Relaxed structures from a DFT study of the reaction GeH3SiH3(g) → GeH3* + SiH3* (dissociative adsorption; the two halves go to opposite ends of two neighbouring dimers) at whichever two nearby dimer atoms give the lowest path (bare Si and bare Si) on clean Si(001)-2×1

They can include metastable forms and reference structures, such as a clean host or a free molecule. Learned potentials proposed many of the starting structures, and made any amorphous part.

A molecule (1 Ge, 6 H and 1 Si atoms), relaxed in r2SCAN+rVV10:
8
pbc="F F F"
Ge 0.004 -0.003 1.169
Si -0.005 0.004 -1.193
H -1.397 0.092 -1.699
H 0.765 1.165 -1.704
H 0.613 -1.243 -1.707
H 1.425 -0.137 1.706
H -0.588 1.291 1.717
H -0.817 -1.167 1.711

A slab (1 Ge, 38 H and 113 Si atoms), relaxed in r2SCAN+rVV10 with the first 64 atoms held:
152
Lattice="15.3748 0 0 0 15.3748 0 0 0 27.5" pbc="T T F"
H 1.922 0.789 6
H 5.766 0.789 6
H 9.609 0.789 6
H 13.453 0.789 6
H 1.922 3.055 6
H 5.766 3.055 6
H 9.609 3.055 6
H 13.453 3.055 6
H 1.922 4.633 6
H 5.766 4.633 6
H 9.609 4.633 6
H 13.453 4.633 6
H 1.922 6.899 6
H 5.766 6.899 6
H 9.609 6.899 6
H 13.453 6.899 6
H 1.922 8.476 6
H 5.766 8.476 6
H 9.609 8.476 6
H 13.453 8.476 6
H 1.922 10.742 6
H 5.766 10.742 6
H 9.609 10.742 6
H 13.453 10.742 6
H 1.922 12.32 6
H 5.766 12.32 6
H 9.609 12.32 6
H 13.453 12.32 6
H 1.922 14.586 6
H 5.766 14.586 6
H 9.609 14.586 6
H 13.453 14.586 6
Si 1.922 1.922 6.968
Si 5.766 1.922 6.968
Si 9.609 1.922 6.968
Si 13.453 1.922 6.968
Si 1.922 5.766 6.968
Si 5.766 5.766 6.968
Si 9.609 5.766 6.968
Si 13.453 5.766 6.968
Si 1.922 9.609 6.968
Si 5.766 9.609 6.968
Si 9.609 9.609 6.968
Si 13.453 9.609 6.968
Si 1.922 13.453 6.968
Si 5.766 13.453 6.968
Si 9.609 13.453 6.968
Si 13.453 13.453 6.968
Si 0 1.922 8.327
Si 3.844 1.922 8.327
Si 7.687 1.922 8.327
Si 11.531 1.922 8.327
Si 0 5.766 8.327
Si 3.844 5.766 8.327
Si 7.687 5.766 8.327
Si 11.531 5.766 8.327
Si 0 9.609 8.327
Si 3.844 9.609 8.327
Si 7.687 9.609 8.327
Si 11.531 9.609 8.327
Si 0 13.453 8.327
Si 3.844 13.453 8.327
Si 7.687 13.453 8.327
Si 11.531 13.453 8.327
Si 3.859 0 9.684
Si 7.622 0 9.681
Si 11.549 0 9.687
Si 15.313 0 9.685
Si 3.903 3.845 9.684
Si 7.669 3.845 9.686
Si 11.596 3.844 9.683
Si 15.357 3.842 9.684
Si 3.858 7.687 9.683
Si 7.623 7.687 9.68
Si 11.551 7.686 9.683
Si 15.31 7.688 9.68
Si 3.904 11.53 9.683
Si 7.671 11.531 9.686
Si 11.598 11.532 9.682
Si 15.36 11.533 9.686
Si 1.894 -0.001 10.945
Si 9.576 -0.001 10.939
Si 1.947 3.844 10.944
Si 9.64 3.845 10.942
Si 1.889 7.688 10.937
Si 9.58 7.684 10.933
Si 1.951 11.529 10.947
Si 9.644 11.531 10.938
Si 5.735 0.001 11.14
Si 13.426 0 11.145
Si 5.791 3.847 11.142
Si 13.482 3.842 11.143
Si 5.737 7.687 11.138
Si 13.426 7.687 11.14
Si 5.792 11.529 11.14
Si 13.484 11.533 11.143
Si 1.924 1.921 12.27
Si 9.608 1.921 12.267
Si 1.917 5.766 12.26
Si 9.61 5.769 12.269
Si 1.925 9.607 12.266
Si 9.619 9.604 12.258
Si 1.926 13.452 12.272
Si 9.609 13.452 12.268
Si 5.762 1.924 12.547
Si 13.465 5.765 12.548
Si 5.762 9.606 12.548
Si 13.467 9.61 12.548
Si 5.763 13.452 12.546
Si 13.457 1.921 12.556
Si 5.757 5.771 12.551
Si 13.456 13.454 12.555
Si 0.113 1.819 13.809
Si 7.789 1.815 13.799
Si 3.741 2.036 13.806
Si 11.423 2.026 13.803
Si 3.712 5.68 13.776
Si 11.434 5.658 13.798
Si 0.114 5.89 13.807
Si 7.789 5.875 13.801
Si 0.116 9.483 13.806
Si 7.801 9.501 13.782
Si 3.723 9.696 13.784
Si 11.436 9.722 13.795
Si 3.743 13.343 13.809
Si 11.424 13.35 13.807
Si 0.112 13.557 13.806
Si 7.787 13.56 13.8
Si 2.868 0.002 14.541
Si 10.526 0.001 14.537
Si 8.673 3.844 14.532
Si 0.994 3.857 14.527
Si 10.565 7.691 14.53
Si 0.988 11.518 14.523
Si 8.673 11.531 14.527
Si 2.921 7.688 14.713
Si 3.217 3.865 15.241
Si 8.336 7.695 15.245
Si 3.21 11.513 15.241
Si 0.646 0 15.256
Si 8.3 0 15.262
Si 10.896 3.845 15.255
Si 0.59 7.687 15.319
Si 10.894 11.53 15.258
H 5.591 6.416 16.34
H 6.219 10.2 16.342
H 3.525 7.776 16.352
Ge 4.863 7.431 17.205
Si 5.91 9.52 17.621
H 4.241 6.75 18.42
H 7.147 9.246 18.39
H 4.966 10.325 18.429

A slab (1 Ge, 38 H and 113 Si atoms), relaxed in r2SCAN+rVV10 with the first 64 atoms held:
152
Lattice="15.3748 0 0 0 15.3748 0 0 0 27.5" pbc="T T F"
H 1.922 0.789 6
H 5.766 0.789 6
H 9.609 0.789 6
H 13.453 0.789 6
H 1.922 3.055 6
H 5.766 3.055 6
H 9.609 3.055 6
H 13.453 3.055 6
H 1.922 4.633 6
H 5.766 4.633 6
H 9.609 4.633 6
H 13.453 4.633 6
H 1.922 6.899 6
H 5.766 6.899 6
H 9.609 6.899 6
H 13.453 6.899 6
H 1.922 8.476 6
H 5.766 8.476 6
H 9.609 8.476 6
H 13.453 8.476 6
H 1.922 10.742 6
H 5.766 10.742 6
H 9.609 10.742 6
H 13.453 10.742 6
H 1.922 12.32 6
H 5.766 12.32 6
H 9.609 12.32 6
H 13.453 12.32 6
H 1.922 14.586 6
H 5.766 14.586 6
H 9.609 14.586 6
H 13.453 14.586 6
Si 1.922 1.922 6.968
Si 5.766 1.922 6.968
Si 9.609 1.922 6.968
Si 13.453 1.922 6.968
Si 1.922 5.766 6.968
Si 5.766 5.766 6.968
Si 9.609 5.766 6.968
Si 13.453 5.766 6.968
Si 1.922 9.609 6.968
Si 5.766 9.609 6.968
Si 9.609 9.609 6.968
Si 13.453 9.609 6.968
Si 1.922 13.453 6.968
Si 5.766 13.453 6.968
Si 9.609 13.453 6.968
Si 13.453 13.453 6.968
Si 0 1.922 8.327
Si 3.844 1.922 8.327
Si 7.687 1.922 8.327
Si 11.531 1.922 8.327
Si 0 5.766 8.327
Si 3.844 5.766 8.327
Si 7.687 5.766 8.327
Si 11.531 5.766 8.327
Si 0 9.609 8.327
Si 3.844 9.609 8.327
Si 7.687 9.609 8.327
Si 11.531 9.609 8.327
Si 0 13.453 8.327
Si 3.844 13.453 8.327
Si 7.687 13.453 8.327
Si 11.531 13.453 8.327
Si 3.861 0.001 9.686
Si 7.622 0 9.683
Si 11.547 0 9.685
Si 15.313 0 9.682
Si 3.903 3.843 9.684
Si 7.67 3.843 9.685
Si 11.596 3.844 9.681
Si 15.356 3.842 9.682
Si 3.858 7.687 9.685
Si 7.622 7.688 9.68
Si 11.55 7.689 9.683
Si 15.31 7.688 9.68
Si 3.905 11.53 9.685
Si 7.67 11.531 9.687
Si 11.598 11.53 9.683
Si 15.361 11.531 9.687
Si 1.893 0 10.944
Si 9.577 0.001 10.941
Si 1.945 3.841 10.941
Si 9.641 3.844 10.938
Si 1.887 7.687 10.94
Si 9.579 7.691 10.932
Si 1.953 11.526 10.95
Si 9.642 11.532 10.941
Si 5.737 0.001 11.145
Si 5.792 3.842 11.141
Si 13.482 3.847 11.14
Si 5.738 7.688 11.139
Si 13.425 7.689 11.139
Si 5.792 11.533 11.144
Si 13.484 11.527 11.143
Si 13.425 15.373 11.139
Si 1.92 1.922 12.273
Si 9.61 1.924 12.268
Si 1.911 5.761 12.257
Si 9.613 5.771 12.257
Si 1.922 9.603 12.275
Si 9.61 9.608 12.266
Si 1.924 13.453 12.27
Si 9.612 13.454 12.269
Si 13.454 1.922 12.544
Si 5.763 5.765 12.544
Si 13.461 5.77 12.547
Si 13.459 13.451 12.547
Si 5.764 1.923 12.556
Si 5.762 9.609 12.55
Si 13.465 9.605 12.554
Si 5.765 13.455 12.555
Si 0.101 1.815 13.804
Si 7.796 1.816 13.807
Si 3.736 2.031 13.812
Si 11.43 2.031 13.798
Si 3.715 5.675 13.759
Si 11.428 5.666 13.794
Si 0.107 5.892 13.809
Si 7.798 5.873 13.786
Si 0.113 9.481 13.819
Si 7.792 9.503 13.798
Si 3.728 9.704 13.791
Si 11.429 9.713 13.8
Si 11.432 13.344 13.801
Si 3.737 13.35 13.81
Si 0.11 13.553 13.802
Si 7.796 13.561 13.806
Si 2.842 0.003 14.544
Si 10.555 0 14.538
Si 8.687 3.847 14.53
Si 0.971 3.855 14.52
Si 10.541 7.689 14.543
Si 0.991 11.516 14.529
Si 8.682 11.53 14.534
Si 2.943 7.681 14.706
Si 3.197 3.87 15.231
Si 3.213 11.521 15.245
Si 8.331 0 15.26
Si 10.913 3.85 15.254
Si 0.618 7.683 15.318
Si 8.304 7.684 15.256
Si 10.906 11.529 15.257
Si 0.616 15.372 15.263
H 6.13 5.114 16.181
H 3.886 7.675 16.18
Si 5.76 5.401 17.587
Ge 4.034 7.034 17.664
H 2.635 6.532 17.977
H 5.235 4.186 18.251
H 6.929 5.935 18.325
H 4.332 8.307 18.449

A slab (1 Ge, 38 H and 113 Si atoms), relaxed in r2SCAN+rVV10 with the first 64 atoms held:
152
Lattice="15.3748 0 0 0 15.3748 0 0 0 27.5" pbc="T T F"
H 1.922 0.789 6
H 5.766 0.789 6
H 9.609 0.789 6
H 13.453 0.789 6
H 1.922 3.055 6
H 5.766 3.055 6
H 9.609 3.055 6
H 13.453 3.055 6
H 1.922 4.633 6
H 5.766 4.633 6
H 9.609 4.633 6
H 13.453 4.633 6
H 1.922 6.899 6
H 5.766 6.899 6
H 9.609 6.899 6
H 13.453 6.899 6
H 1.922 8.476 6
H 5.766 8.476 6
H 9.609 8.476 6
H 13.453 8.476 6
H 1.922 10.742 6
H 5.766 10.742 6
H 9.609 10.742 6
H 13.453 10.742 6
H 1.922 12.32 6
H 5.766 12.32 6
H 9.609 12.32 6
H 13.453 12.32 6
H 1.922 14.586 6
H 5.766 14.586 6
H 9.609 14.586 6
H 13.453 14.586 6
Si 1.922 1.922 6.968
Si 5.766 1.922 6.968
Si 9.609 1.922 6.968
Si 13.453 1.922 6.968
Si 1.922 5.766 6.968
Si 5.766 5.766 6.968
Si 9.609 5.766 6.968
Si 13.453 5.766 6.968
Si 1.922 9.609 6.968
Si 5.766 9.609 6.968
Si 9.609 9.609 6.968
Si 13.453 9.609 6.968
Si 1.922 13.453 6.968
Si 5.766 13.453 6.968
Si 9.609 13.453 6.968
Si 13.453 13.453 6.968
Si 0 1.922 8.327
Si 3.844 1.922 8.327
Si 7.687 1.922 8.327
Si 11.531 1.922 8.327
Si 0 5.766 8.327
Si 3.844 5.766 8.327
Si 7.687 5.766 8.327
Si 11.531 5.766 8.327
Si 0 9.609 8.327
Si 3.844 9.609 8.327
Si 7.687 9.609 8.327
Si 11.531 9.609 8.327
Si 0 13.453 8.327
Si 3.844 13.453 8.327
Si 7.687 13.453 8.327
Si 11.531 13.453 8.327
Si 3.862 0 9.686
Si 7.627 -0.001 9.684
Si 11.549 0.002 9.683
Si 15.311 0 9.682
Si 3.907 3.844 9.682
Si 7.669 3.844 9.685
Si 11.593 3.843 9.682
Si 15.357 3.844 9.685
Si 3.86 7.687 9.686
Si 7.625 7.688 9.685
Si 11.545 7.687 9.685
Si 15.309 7.688 9.682
Si 3.909 11.531 9.68
Si 7.674 11.531 9.686
Si 11.597 11.531 9.68
Si 15.359 11.531 9.685
Si 1.891 -0.001 10.94
Si 9.584 0 10.941
Si 1.952 3.844 10.94
Si 9.637 3.844 10.942
Si 1.889 7.688 10.94
Si 9.579 7.69 10.947
Si 1.955 11.531 10.938
Si 9.645 11.532 10.94
Si 5.738 -0.001 11.143
Si 5.791 3.845 11.142
Si 13.48 3.844 11.141
Si 5.737 7.687 11.143
Si 13.422 7.689 11.141
Si 5.793 11.531 11.139
Si 13.481 11.531 11.14
Si 13.424 15.372 11.14
Si 1.919 1.921 12.267
Si 9.607 1.922 12.267
Si 1.919 5.766 12.268
Si 9.607 5.764 12.27
Si 1.92 9.61 12.267
Si 9.611 9.612 12.268
Si 1.923 13.452 12.268
Si 9.618 13.457 12.262
Si 13.45 1.92 12.546
Si 13.448 5.767 12.548
Si 5.765 9.611 12.55
Si 13.443 9.61 12.55
Si 5.769 13.45 12.549
Si 13.446 13.452 12.548
Si 5.761 1.923 12.551
Si 5.763 5.764 12.553
Si 0.101 1.81 13.8
Si 7.789 1.818 13.801
Si 3.732 2.029 13.804
Si 11.423 2.025 13.8
Si 3.733 5.657 13.805
Si 11.421 5.664 13.803
Si 0.1 5.874 13.801
Si 7.791 5.871 13.807
Si 0.1 9.5 13.798
Si 7.805 9.516 13.779
Si 3.736 9.715 13.802
Si 11.42 9.731 13.811
Si 3.741 13.344 13.804
Si 11.424 13.33 13.812
Si 7.817 13.54 13.768
Si 0.102 13.557 13.797
Si 0.977 3.842 14.536
Si 8.684 3.844 14.538
Si 2.847 7.687 14.535
Si 10.541 7.7 14.529
Si 0.982 11.528 14.536
Si 2.848 15.372 14.534
Si 10.546 15.364 14.524
Si 8.599 11.529 14.704
Si 8.316 7.703 15.235
Si 8.315 15.362 15.229
Si 3.2 3.843 15.261
Si 10.908 3.843 15.256
Si 0.622 7.689 15.261
Si 3.208 11.529 15.261
Si 10.925 11.529 15.309
Si 0.624 15.369 15.259
H 7.859 11.383 16.273
H 6.013 12.998 16.562
Ge 7.059 12.258 17.383
H 9.913 13.637 17.727
H 6.413 11.104 18.144
Si 8.696 13.515 18.556
H 8.114 14.835 18.885
H 8.998 12.756 19.796

A slab (1 Ge, 38 H and 113 Si atoms), relaxed in r2SCAN+rVV10 with the first 64 atoms held:
152
Lattice="15.3748 0 0 0 15.3748 0 0 0 27.5" pbc="T T F"
H 1.922 0.789 6
H 5.766 0.789 6
H 9.609 0.789 6
H 13.453 0.789 6
H 1.922 3.055 6
H 5.766 3.055 6
H 9.609 3.055 6
H 13.453 3.055 6
H 1.922 4.633 6
H 5.766 4.633 6
H 9.609 4.633 6
H 13.453 4.633 6
H 1.922 6.899 6
H 5.766 6.899 6
H 9.609 6.899 6
H 13.453 6.899 6
H 1.922 8.476 6
H 5.766 8.476 6
H 9.609 8.476 6
H 13.453 8.476 6
H 1.922 10.742 6
H 5.766 10.742 6
H 9.609 10.742 6
H 13.453 10.742 6
H 1.922 12.32 6
H 5.766 12.32 6
H 9.609 12.32 6
H 13.453 12.32 6
H 1.922 14.586 6
H 5.766 14.586 6
H 9.609 14.586 6
H 13.453 14.586 6
Si 1.922 1.922 6.968
Si 5.766 1.922 6.968
Si 9.609 1.922 6.968
Si 13.453 1.922 6.968
Si 1.922 5.766 6.968
Si 5.766 5.766 6.968
Si 9.609 5.766 6.968
Si 13.453 5.766 6.968
Si 1.922 9.609 6.968
Si 5.766 9.609 6.968
Si 9.609 9.609 6.968
Si 13.453 9.609 6.968
Si 1.922 13.453 6.968
Si 5.766 13.453 6.968
Si 9.609 13.453 6.968
Si 13.453 13.453 6.968
Si 0 1.922 8.327
Si 3.844 1.922 8.327
Si 7.687 1.922 8.327
Si 11.531 1.922 8.327
Si 0 5.766 8.327
Si 3.844 5.766 8.327
Si 7.687 5.766 8.327
Si 11.531 5.766 8.327
Si 0 9.609 8.327
Si 3.844 9.609 8.327
Si 7.687 9.609 8.327
Si 11.531 9.609 8.327
Si 0 13.453 8.327
Si 3.844 13.453 8.327
Si 7.687 13.453 8.327
Si 11.531 13.453 8.327
Si 3.87 -0.001 9.689
Si 7.631 0 9.686
Si 11.55 0.004 9.682
Si 15.318 0.002 9.679
Si 3.9 3.842 9.677
Si 7.671 3.841 9.686
Si 11.587 3.844 9.688
Si 15.351 3.844 9.69
Si 3.867 7.689 9.687
Si 7.635 7.689 9.682
Si 11.564 7.685 9.673
Si 15.32 7.686 9.679
Si 3.903 11.532 9.68
Si 7.659 11.531 9.684
Si 11.574 11.53 9.689
Si 15.354 11.531 9.687
Si 1.896 0.001 10.939
Si 9.589 0.005 10.946
Si 1.949 3.845 10.941
Si 1.896 7.687 10.941
Si 9.603 7.685 10.924
Si 1.95 11.531 10.942
Si 9.634 3.844 10.955
Si 9.616 11.525 10.956
Si 13.43 0.012 11.131
Si 5.786 3.834 11.129
Si 5.748 7.695 11.143
Si 13.437 7.678 11.134
Si 5.782 11.536 11.141
Si 13.467 11.529 11.137
Si 13.472 3.849 11.153
Si 5.747 15.366 11.153
Si 1.921 1.922 12.266
Si 9.606 1.922 12.289
Si 1.919 5.765 12.27
Si 9.638 5.776 12.25
Si 1.923 9.608 12.269
Si 9.583 9.593 12.26
Si 1.923 13.455 12.268
Si 9.549 13.456 12.268
Si 5.748 5.757 12.524
Si 13.464 9.603 12.536
Si 13.472 13.462 12.527
Si 5.763 1.922 12.552
Si 13.45 1.921 12.559
Si 13.44 5.771 12.565
Si 5.772 9.618 12.553
Si 5.782 13.447 12.57
Si 7.789 5.804 13.734
Si 0.108 1.815 13.804
Si 7.781 1.809 13.824
Si 3.734 2.029 13.803
Si 11.426 2.036 13.831
Si 3.736 5.656 13.802
Si 11.393 5.719 13.798
Si 0.102 5.874 13.806
Si 0.108 9.496 13.804
Si 11.424 9.552 13.762
Si 3.742 9.721 13.802
Si 7.81 9.653 13.79
Si 3.741 13.345 13.802
Si 7.81 13.46 13.836
Si 11.437 13.472 13.762
Si 0.109 13.566 13.804
Si 0.991 3.846 14.538
Si 8.708 3.819 14.541
Si 2.863 7.69 14.535
Si 0.983 11.53 14.534
Si 10.433 11.518 14.533
Si 2.853 15.372 14.538
Si 10.448 0.052 14.55
Si 8.391 7.702 14.992
Si 10.796 7.656 15.015
Si 10.923 3.878 15.238
Si 8.236 11.536 15.18
Si 8.243 15.341 15.248
Si 0.628 0.003 15.268
Si 3.216 3.843 15.263
Si 0.64 7.685 15.263
Si 3.205 11.533 15.258
H 5.898 7.787 17.006
H 13.068 7.358 17.204
Ge 7.408 7.589 17.151
Si 11.627 7.721 17.201
H 11.47 9.096 17.744
H 7.659 6.215 17.767
H 10.877 6.774 18.064
H 7.958 8.663 18.083

A slab (1 Ge, 38 H and 113 Si atoms), relaxed in r2SCAN+rVV10 with the first 64 atoms held:
152
Lattice="15.3748 0 0 0 15.3748 0 0 0 27.5" pbc="T T F"
H 1.922 0.789 6
H 5.766 0.789 6
H 9.609 0.789 6
H 13.453 0.789 6
H 1.922 3.055 6
H 5.766 3.055 6
H 9.609 3.055 6
H 13.453 3.055 6
H 1.922 4.633 6
H 5.766 4.633 6
H 9.609 4.633 6
H 13.453 4.633 6
H 1.922 6.899 6
H 5.766 6.899 6
H 9.609 6.899 6
H 13.453 6.899 6
H 1.922 8.476 6
H 5.766 8.476 6
H 9.609 8.476 6
H 13.453 8.476 6
H 1.922 10.742 6
H 5.766 10.742 6
H 9.609 10.742 6
H 13.453 10.742 6
H 1.922 12.32 6
H 5.766 12.32 6
H 9.609 12.32 6
H 13.453 12.32 6
H 1.922 14.586 6
H 5.766 14.586 6
H 9.609 14.586 6
H 13.453 14.586 6
Si 1.922 1.922 6.968
Si 5.766 1.922 6.968
Si 9.609 1.922 6.968
Si 13.453 1.922 6.968
Si 1.922 5.766 6.968
Si 5.766 5.766 6.968
Si 9.609 5.766 6.968
Si 13.453 5.766 6.968
Si 1.922 9.609 6.968
Si 5.766 9.609 6.968
Si 9.609 9.609 6.968
Si 13.453 9.609 6.968
Si 1.922 13.453 6.968
Si 5.766 13.453 6.968
Si 9.609 13.453 6.968
Si 13.453 13.453 6.968
Si 0 1.922 8.327
Si 3.844 1.922 8.327
Si 7.687 1.922 8.327
Si 11.531 1.922 8.327
Si 0 5.766 8.327
Si 3.844 5.766 8.327
Si 7.687 5.766 8.327
Si 11.531 5.766 8.327
Si 0 9.609 8.327
Si 3.844 9.609 8.327
Si 7.687 9.609 8.327
Si 11.531 9.609 8.327
Si 0 13.453 8.327
Si 3.844 13.453 8.327
Si 7.687 13.453 8.327
Si 11.531 13.453 8.327
Si 3.862 0 9.688
Si 7.624 0 9.683
Si 11.545 0 9.685
Si 15.311 0 9.681
Si 3.905 3.841 9.68
Si 7.672 3.842 9.686
Si 11.589 3.844 9.686
Si 15.355 3.844 9.686
Si 3.859 7.687 9.685
Si 7.628 7.687 9.678
Si 11.558 7.687 9.678
Si 15.312 7.687 9.682
Si 3.904 11.533 9.68
Si 7.671 11.533 9.685
Si 11.589 11.531 9.686
Si 15.355 11.531 9.686
Si 1.89 0 10.94
Si 9.576 0 10.944
Si 1.952 3.844 10.939
Si 1.89 7.687 10.943
Si 9.589 7.686 10.924
Si 1.951 11.531 10.94
Si 9.635 3.846 10.953
Si 9.634 11.532 10.951
Si 5.74 0 11.148
Si 13.424 0 11.14
Si 5.792 3.834 11.136
Si 13.478 3.848 11.144
Si 5.742 7.687 11.134
Si 13.43 7.687 11.144
Si 5.791 11.541 11.136
Si 13.478 11.526 11.144
Si 9.643 9.6 12.248
Si 1.923 1.922 12.266
Si 9.611 1.919 12.276
Si 1.923 5.764 12.269
Si 9.646 5.776 12.256
Si 1.922 9.61 12.27
Si 1.923 13.453 12.267
Si 9.611 13.457 12.278
Si 13.456 1.922 12.546
Si 5.755 5.759 12.533
Si 5.753 9.615 12.532
Si 13.456 13.452 12.546
Si 5.77 1.92 12.562
Si 13.446 5.767 12.557
Si 13.445 9.607 12.556
Si 5.771 13.455 12.561
Si 7.801 5.802 13.746
Si 7.8 9.571 13.742
Si 0.106 1.815 13.8
Si 7.801 1.802 13.821
Si 3.735 2.027 13.806
Si 11.433 2.024 13.805
Si 3.739 5.654 13.804
Si 11.409 5.719 13.799
Si 0.105 5.872 13.801
Si 0.103 9.501 13.804
Si 3.738 9.722 13.804
Si 11.404 9.657 13.789
Si 3.736 13.349 13.806
Si 11.434 13.351 13.807
Si 0.106 13.558 13.801
Si 7.8 13.572 13.823
Si 2.84 0 14.537
Si 0.99 3.844 14.538
Si 8.726 3.813 14.539
Si 2.863 7.688 14.534
Si 0.99 11.529 14.538
Si 8.725 11.56 14.537
Si 10.555 -0.001 14.551
Si 8.466 7.688 15
Si 10.872 7.691 14.992
Si 10.938 3.863 15.227
Si 10.938 11.508 15.223
Si 0.616 -0.001 15.262
Si 8.33 0 15.284
Si 3.215 3.842 15.266
Si 0.641 7.686 15.255
Si 3.216 11.534 15.266
H 5.91 7.558 16.929
Ge 7.42 7.697 17.131
Si 11.649 7.758 17.2
H 13.093 8.108 17.205
H 11.462 6.437 17.852
H 7.697 9.005 17.863
H 7.908 6.528 17.981
H 10.895 8.784 17.966

A slab (1 Ge, 38 H and 113 Si atoms), relaxed in r2SCAN+rVV10 with the first 64 atoms held:
152
Lattice="15.3748 0 0 0 15.3748 0 0 0 27.5" pbc="T T F"
H 1.922 0.789 6
H 5.766 0.789 6
H 9.609 0.789 6
H 13.453 0.789 6
H 1.922 3.055 6
H 5.766 3.055 6
H 9.609 3.055 6
H 13.453 3.055 6
H 1.922 4.633 6
H 5.766 4.633 6
H 9.609 4.633 6
H 13.453 4.633 6
H 1.922 6.899 6
H 5.766 6.899 6
H 9.609 6.899 6
H 13.453 6.899 6
H 1.922 8.476 6
H 5.766 8.476 6
H 9.609 8.476 6
H 13.453 8.476 6
H 1.922 10.742 6
H 5.766 10.742 6
H 9.609 10.742 6
H 13.453 10.742 6
H 1.922 12.32 6
H 5.766 12.32 6
H 9.609 12.32 6
H 13.453 12.32 6
H 1.922 14.586 6
H 5.766 14.586 6
H 9.609 14.586 6
H 13.453 14.586 6
Si 1.922 1.922 6.968
Si 5.766 1.922 6.968
Si 9.609 1.922 6.968
Si 13.453 1.922 6.968
Si 1.922 5.766 6.968
Si 5.766 5.766 6.968
Si 9.609 5.766 6.968
Si 13.453 5.766 6.968
Si 1.922 9.609 6.968
Si 5.766 9.609 6.968
Si 9.609 9.609 6.968
Si 13.453 9.609 6.968
Si 1.922 13.453 6.968
Si 5.766 13.453 6.968
Si 9.609 13.453 6.968
Si 13.453 13.453 6.968
Si 0 1.922 8.327
Si 3.844 1.922 8.327
Si 7.687 1.922 8.327
Si 11.531 1.922 8.327
Si 0 5.766 8.327
Si 3.844 5.766 8.327
Si 7.687 5.766 8.327
Si 11.531 5.766 8.327
Si 0 9.609 8.327
Si 3.844 9.609 8.327
Si 7.687 9.609 8.327
Si 11.531 9.609 8.327
Si 0 13.453 8.327
Si 3.844 13.453 8.327
Si 7.687 13.453 8.327
Si 11.531 13.453 8.327
Si 3.862 0 9.688
Si 7.624 0 9.683
Si 11.545 0 9.685
Si 15.311 0 9.681
Si 3.904 3.842 9.68
Si 7.671 3.841 9.685
Si 11.589 3.844 9.686
Si 15.355 3.844 9.686
Si 3.859 7.687 9.685
Si 7.628 7.688 9.678
Si 11.558 7.687 9.678
Si 15.312 7.687 9.682
Si 3.905 11.533 9.68
Si 7.673 11.533 9.687
Si 11.589 11.53 9.686
Si 15.355 11.531 9.686
Si 1.89 0 10.94
Si 9.577 0 10.944
Si 1.951 3.844 10.94
Si 1.89 7.687 10.943
Si 9.589 7.688 10.924
Si 1.952 11.531 10.939
Si 9.634 3.842 10.95
Si 9.635 11.529 10.954
Si 5.74 0 11.148
Si 13.425 0 11.14
Si 5.791 3.834 11.136
Si 13.478 3.848 11.144
Si 5.742 7.687 11.134
Si 13.43 7.687 11.144
Si 5.792 11.54 11.136
Si 13.478 11.526 11.144
Si 9.643 5.774 12.248
Si 1.923 1.923 12.266
Si 9.612 1.919 12.277
Si 1.921 5.764 12.27
Si 1.923 9.611 12.268
Si 9.646 9.598 12.256
Si 1.923 13.452 12.267
Si 9.612 13.457 12.277
Si 13.456 1.922 12.546
Si 5.754 5.759 12.532
Si 5.755 9.615 12.533
Si 13.457 13.453 12.546
Si 5.77 1.92 12.562
Si 13.445 5.767 12.555
Si 13.446 9.607 12.557
Si 5.77 13.454 12.561
Si 7.801 5.803 13.742
Si 7.801 9.571 13.746
Si 0.107 1.815 13.8
Si 7.8 1.803 13.822
Si 3.735 2.028 13.806
Si 11.434 2.025 13.807
Si 3.738 5.655 13.804
Si 11.404 5.717 13.789
Si 0.102 5.872 13.803
Si 0.105 9.502 13.801
Si 3.739 9.722 13.804
Si 11.41 9.655 13.799
Si 3.736 13.348 13.807
Si 11.434 13.353 13.805
Si 0.107 13.558 13.801
Si 7.8 13.573 13.821
Si 2.841 0.001 14.537
Si 0.989 3.845 14.538
Si 8.726 3.814 14.539
Si 2.862 7.689 14.535
Si 0.99 11.529 14.538
Si 8.725 11.561 14.537
Si 10.555 0.001 14.552
Si 8.468 7.686 15.001
Si 10.873 7.682 14.992
Si 10.94 3.867 15.226
Si 10.937 11.512 15.223
Si 0.616 0 15.261
Si 8.33 0 15.284
Si 3.214 3.843 15.265
Si 0.639 7.687 15.255
Si 3.215 11.533 15.267
H 5.911 7.811 16.929
Ge 7.421 7.671 17.131
H 13.085 7.2 17.201
Si 11.656 7.608 17.198
H 11.526 8.942 17.839
H 7.696 6.359 17.859
H 10.866 6.621 17.979
H 7.909 8.836 17.987
